Relaxed surfaces of TcBi6ThN8O32 (Cm)

Miller indices refer to the conventional cell with roughly a = 11.4 Å, b = 11.5 Å, c = 9.5 Å, beta = 89.8°. A slab's termination, or an adsorbate's site, needn't be the most stable one. Unless it was free, the lattice is the bulk crystal's, which may come from another functional.

A (001) slab (12 Bi, 16 N, 64 O, 2 Tc and 2 Th atoms, net moment 10 μB), relaxed in r2SCAN+rVV10 with the first 42 atoms held:
96
Lattice="8.1328 0 0 -0.1261 8.1318 0 0 0 33.7579" pbc="T T F"
Bi 5.952 1.902 13.327
Bi 1.81 5.98 13.327
Bi 1.871 1.9 13.378
Th 5.862 5.953 13.544
O 3.816 2.333 15.026
O 2.274 3.851 15.026
O 6.443 4.03 14.964
O 3.93 6.505 14.964
O 7.874 6.462 15.045
O 6.339 7.973 15.045
O 7.866 2.41 15.086
O 2.288 7.903 15.086
N 3.335 3.387 15.577
N 7.435 3.47 15.618
N 3.354 7.488 15.618
N 7.444 7.56 15.578
O 3.848 3.908 16.528
O 8.004 8.129 16.452
O 7.871 3.938 16.625
O 3.815 7.931 16.625
O 5.762 5.852 17.133
O 5.907 1.782 17.399
O 1.69 5.934 17.399
N 5.308 5.39 18.138
O 2.37 2.407 18.271
N 5.796 1.176 18.427
N 1.086 5.814 18.427
O 6.268 0.021 18.627
N 1.54 1.564 18.609
O -0.076 6.268 18.627
O 5.798 4.355 18.716
O 4.265 5.865 18.716
O 1.864 0.361 18.808
O 0.332 1.869 18.808
O 5.15 1.681 19.451
O 1.601 5.175 19.451
Bi 3.798 3.857 20.213
Bi 7.833 3.808 20.395
Bi 3.687 7.892 20.395
Tc 7.733 7.854 20.359
O 7.692 1.749 21.521
O 1.63 7.718 21.521
O 5.77 5.86 7.698
O 5.984 1.851 8.056
O 1.757 6.012 8.056
N 5.371 5.455 8.743
O 2.563 2.603 8.947
N 5.914 1.271 9.099
N 1.18 5.933 9.099
O 6.413 0.126 9.314
N 1.728 1.755 9.258
O 0.027 6.414 9.314
O 2.049 0.547 9.44
O 0.515 2.058 9.44
O 5.892 4.446 9.359
O 4.354 5.96 9.359
O 5.284 1.787 10.135
O 1.705 5.312 10.135
Bi 3.939 4.001 10.884
Tc 7.872 7.995 11.024
Bi 7.961 3.943 11.076
Bi 3.819 8.021 11.076
O 3.73 1.794 12.21
O 7.822 1.874 12.193
O 1.736 3.757 12.21
O 1.753 7.85 12.193
O 5.741 3.895 12.261
O 3.806 5.8 12.261
O 7.813 5.793 12.351
O 5.671 7.901 12.351
O 3.593 1.68 21.532
O 1.624 3.619 21.532
O 5.622 3.765 21.571
O 3.677 5.68 21.571
O 7.701 5.666 21.663
O 5.546 7.788 21.663
Bi 5.82 1.779 22.642
Bi 1.689 5.846 22.642
Bi 1.755 1.782 22.725
Th 5.734 5.824 22.838
O 3.665 2.179 24.384
O 7.626 2.395 24.439
O 2.122 3.698 24.384
O 6.14 3.971 24.356
O 3.875 6.201 24.356
O 7.733 6.317 24.401
O 2.277 7.662 24.439
O 6.196 7.83 24.401
N 3.144 3.193 24.985
N 7.121 3.4 25.021
N 3.289 7.173 25.021
N 7.265 7.379 24.973
O 7.763 7.884 25.926
O 3.573 3.629 26.013
O 7.471 3.814 26.082
O 3.698 7.529 26.082

A (021) slab (18 Bi, 24 N, 96 O, 3 Tc and 3 Th atoms, net moment 13 μB), relaxed in r2SCAN+rVV10 with the first 53 atoms held:
144
Lattice="11.4119 0 0 5.5239 10.9774 0 0 0 30.5498" pbc="T T F"
O 15.642 10.945 12.732
O 4.241 6.625 12.896
O 9.863 6.606 12.89
O 12.695 10.879 13.006
O 13.736 8.967 13.084
O 7.089 10.957 13.056
O 12.916 6.193 13.437
Bi 5.349 4.209 13.528
Bi 11.055 4.2 13.543
O 7.054 6.235 13.6
N 13.089 9.82 13.614
O 8.902 9.933 13.685
N 7.719 10.22 13.863
O 12.349 2.529 14.092
O 3.718 2.448 14.22
O 9.429 2.625 14.201
O 6.617 2.482 14.279
Bi 5.413 0.605 14.71
N 13.213 6.168 14.717
Tc 11.022 0.729 14.787
N 7.507 6.133 14.774
O 12.695 9.743 14.833
O 7.089 9.822 14.881
O 15.642 9.526 15.014
O 13.852 7.033 15.232
O 12.76 5.161 15.328
O 8.146 6.978 15.321
O 7.21 4.996 15.363
O 5.232 7.695 15.633
O 10.938 7.631 15.737
N 4.723 8.751 15.882
Bi 2.484 2.718 16.024
O 4.157 4.689 15.974
O 9.947 4.702 15.989
Th 8.173 2.859 16.111
O 10.335 9.62 16.423
O 3.718 0.982 16.58
O 6.617 1.05 16.584
N 10.429 8.32 16.574
O 0.937 0.902 16.709
O 9.429 1.043 16.747
O 4.629 9.19 17.114
N 4.571 4.586 17.184
N 10.428 4.586 17.185
Bi 8.028 10.213 17.256
Bi 13.734 10.2 17.277
O 11.226 5.329 17.646
O 5.302 5.394 17.686
O 9.936 7.885 17.654
O 4.157 3.546 17.812
O 9.947 3.565 17.818
O 6.989 7.819 17.928
O 12.795 7.898 17.978
O 13.59 6.197 7.029
O 6.225 6.919 7.431
O 8.975 1.685 7.507
O 8.27 7.619 7.505
N 12.862 5.368 7.563
O 11.588 5.526 7.581
O 6.88 2.121 7.967
O 13.331 4.345 8.131
Bi 4.628 4.95 8.132
N 7.21 7.34 8.065
N 8.127 2.044 8.256
O 12.382 9.661 8.391
Bi 10.688 7.332 9.042
O 6.6 4.708 9.21
O 9.338 5.567 9.328
O 7.108 7.514 9.338
O 4.497 3.15 9.397
N 13.057 9.392 9.384
O 8.391 2.435 9.483
O 3.807 6 9.618
Tc 6.279 2.917 9.857
O 13.91 10.096 9.873
Bi 10.83 4.01 9.96
O 12.783 8.211 9.958
O 6.089 0.886 10.334
O 11.737 5.964 10.273
Bi 7.809 5.788 10.761
O 9.999 10.485 10.756
O 5.414 10.675 10.909
N 5.08 0.502 11.052
O 9.519 7.743 11.071
Th 13.883 6.149 11.254
O 15.456 8.11 11.338
O 10.547 1.669 11.456
O 9.372 4.051 11.648
N 10.681 0.381 11.665
O 6.54 3.657 11.7
O 12.268 3.955 11.722
O 4.798 1.22 12.059
O 3.507 4.236 12.194
N 10.209 7.566 12.187
Bi 2.43 2.409 12.335
N 4.707 7.735 12.336
Bi 8.34 2.201 12.362
O 11.118 8.321 12.439
O 5.68 8.293 12.748
O 8.077 5.941 18.101
O 7.23 3.021 18.399
O 14.654 6.861 18.391
Bi 5.273 1.135 18.452
Bi 11.03 1.125 18.461
N 7.382 6.803 18.554
N 13.481 7.096 18.638
O 6.439 10.436 19.043
O 12.233 10.51 18.992
O 9.269 10.528 19.054
O 14.998 10.555 19.102
O 2.171 1.928 19.482
O 12.892 6.511 19.628
Bi 5.002 8.666 19.617
N 7.51 3.012 19.687
O 6.889 6.661 19.777
Tc 10.511 8.632 19.775
O 8.384 3.697 20.137
O 10.1 6.379 20.192
O 2.043 3.957 20.281
O 6.807 2.226 20.372
N 2.291 2.794 20.457
O 14.579 8.728 20.927
Bi 13.306 10.486 20.921
Th 7.846 10.756 20.993
O 11.407 0.932 21.201
O 8.799 8.673 21.207
O 4.912 0.221 21.321
O 12.044 8.731 21.322
N 10.222 5.946 21.355
O 4.494 6.484 21.404
O 6.187 9.075 21.368
O 2.665 2.304 21.557
N 4.781 5.231 21.569
O 5.974 5.006 21.704
Bi 13.424 7.124 21.7
O 11.349 5.702 21.85
Bi 7.339 7.316 21.92
O 9.2 5.757 22.072
N 11.194 0.552 22.418
N 4.904 0.141 22.611
O 10.061 0.431 22.842
O 3.771 0.032 23.144
O 0.81 0.294 23.091
O 5.945 0.148 23.236

A (110) slab (12 Bi, 16 N, 64 O, 2 Tc and 2 Th atoms, net moment 6 μB), relaxed in r2SCAN+rVV10 with the first 45 atoms held:
96
Lattice="8.1328 0 0 -0.1277 9.324 0 0 0 31.9237" pbc="T T F"
N 3.354 3.218 12.895
N 7.444 3.176 12.967
O 1.63 9.117 13.208
O 2.288 2.68 13.302
Tc 7.733 7.953 13.327
O 5.547 9.255 13.261
O 6.339 2.637 13.372
O 3.815 4.218 13.352
Bi 3.687 7.988 13.365
O 8.004 4.043 13.548
O 6.142 6.217 13.601
O 1.738 6.394 13.944
N 5.67 6 14.754
N 1.414 6.177 15.144
O 5.781 4.964 15.346
O 5.024 7.017 15.273
O 3.472 9.086 15.295
Bi 1.744 0.942 15.407
Bi 5.825 0.891 15.409
O 7.566 9.086 15.37
O 0.206 6.373 15.452
O 3.689 2.584 15.863
O 7.74 2.643 15.941
O 2.244 5.828 15.983
N 3.209 3.121 16.925
N 7.309 3.161 17.008
O 1.492 9.059 17.244
O 2.147 2.563 17.381
Bi 7.707 7.931 17.413
O 5.484 9.117 17.384
O 3.721 4.064 17.459
O 7.745 4.16 17.49
Bi 3.672 7.749 17.46
O 6.317 2.498 17.559
O 5.672 6.245 17.937
O 1.475 6.969 18.767
N 5.181 5.653 18.964
O 3.55 9.091 19.288
O 7.557 9.171 19.289
O 5.636 4.642 19.411
N 0.96 5.936 19.391
O 4.139 6.224 19.446
Bi 1.683 0.835 19.487
Th 5.736 1.052 19.463
O 1.564 4.907 19.497
O 7.387 2.532 7.326
O 7.729 0.429 7.7
N 7.546 1.646 8.113
N 3.685 2.933 8.992
O 5.786 5.901 9.241
O 2.518 2.733 9.302
O 7.569 1.829 9.373
O 4.511 2.022 9.391
Bi 7.708 8.182 9.354
Bi 3.759 7.882 9.55
O 1.651 8.9 9.508
O 5.636 8.919 9.575
N 5.453 5.524 10.384
O 0.918 5.104 10.609
O 5.824 4.499 10.903
O 4.643 6.321 11.05
Bi 1.786 0.958 11.185
Th 5.836 1.232 11.224
N 0.968 6.111 11.268
O 3.656 9.112 11.299
O 7.678 9.175 11.294
O 1.97 6.827 11.403
O 7.859 2.693 11.85
O 7.964 6.533 11.818
O 3.93 2.586 11.917
O 3.833 2.642 19.891
O 7.982 6.185 20
O 7.753 2.515 20.257
N 3.334 3.063 20.986
O 1.581 8.757 21.059
O 4.911 0.191 21.439
O 2.381 2.293 21.442
N 7.344 2.674 21.46
O 3.656 4.06 21.541
Tc 7.985 7.871 21.477
O 6.098 2.469 21.627
Bi 3.461 7.774 21.756
O 6.076 7.058 21.877
O 7.566 0.071 22.156
O 8.072 2.951 22.379
N 5.885 5.99 22.703
O 0.669 7.002 22.702
O 6.735 5.154 22.796
O 4.8 6.008 23.288
Bi 5.368 0.664 23.497
O 3.45 8.822 23.587
Bi 2.083 1.613 23.676
O 4.023 2.212 23.788
N 2.016 4.612 24.328
O 1.6 3.341 24.818
O 1.857 5.451 25.127
